Relaxed crystal structures

Ti4Nb3Al9 (P4/mmm), relaxed in r2SCAN:
{"group": "P4/mmm", "cell": {"a": 5.623, "c": 8.19}, "sites": [["Ti", "1a", 0, 0, 0], ["Ti", "1c", 0.5, 0.5, 0], ["Ti", "2e", 0, 0.5, 0.5], ["Nb", "1b", 0, 0, 0.5], ["Nb", "2f", 0, 0.5, 0], ["Al", "1d", 0.5, 0.5, 0.5], ["Al", "8r", 0.2499, 0.2499, 0.2505]]}

TiNbOs (Cmcm), relaxed in r2SCAN:
{"group": "Cmcm", "cell": {"a": 3.144, "b": 13.697, "c": 4.399}, "sites": [["Ti", "4c", 0, 0.0774, 0.25], ["Nb", "4c", 0, 0.7553, 0.25], ["Os", "4c", 0, 0.4192, 0.25]]}

Ti2NbSi (Cmcm), relaxed in r2SCAN:
{"group": "Cmcm", "cell": {"a": 3.443, "b": 9.725, "c": 7.793}, "sites": [["Ti", "8f", 0, 0.1356, 0.0404], ["Nb", "4c", 0, 0.4427, 0.25], ["Si", "4c", 0, 0.7327, 0.25]]}
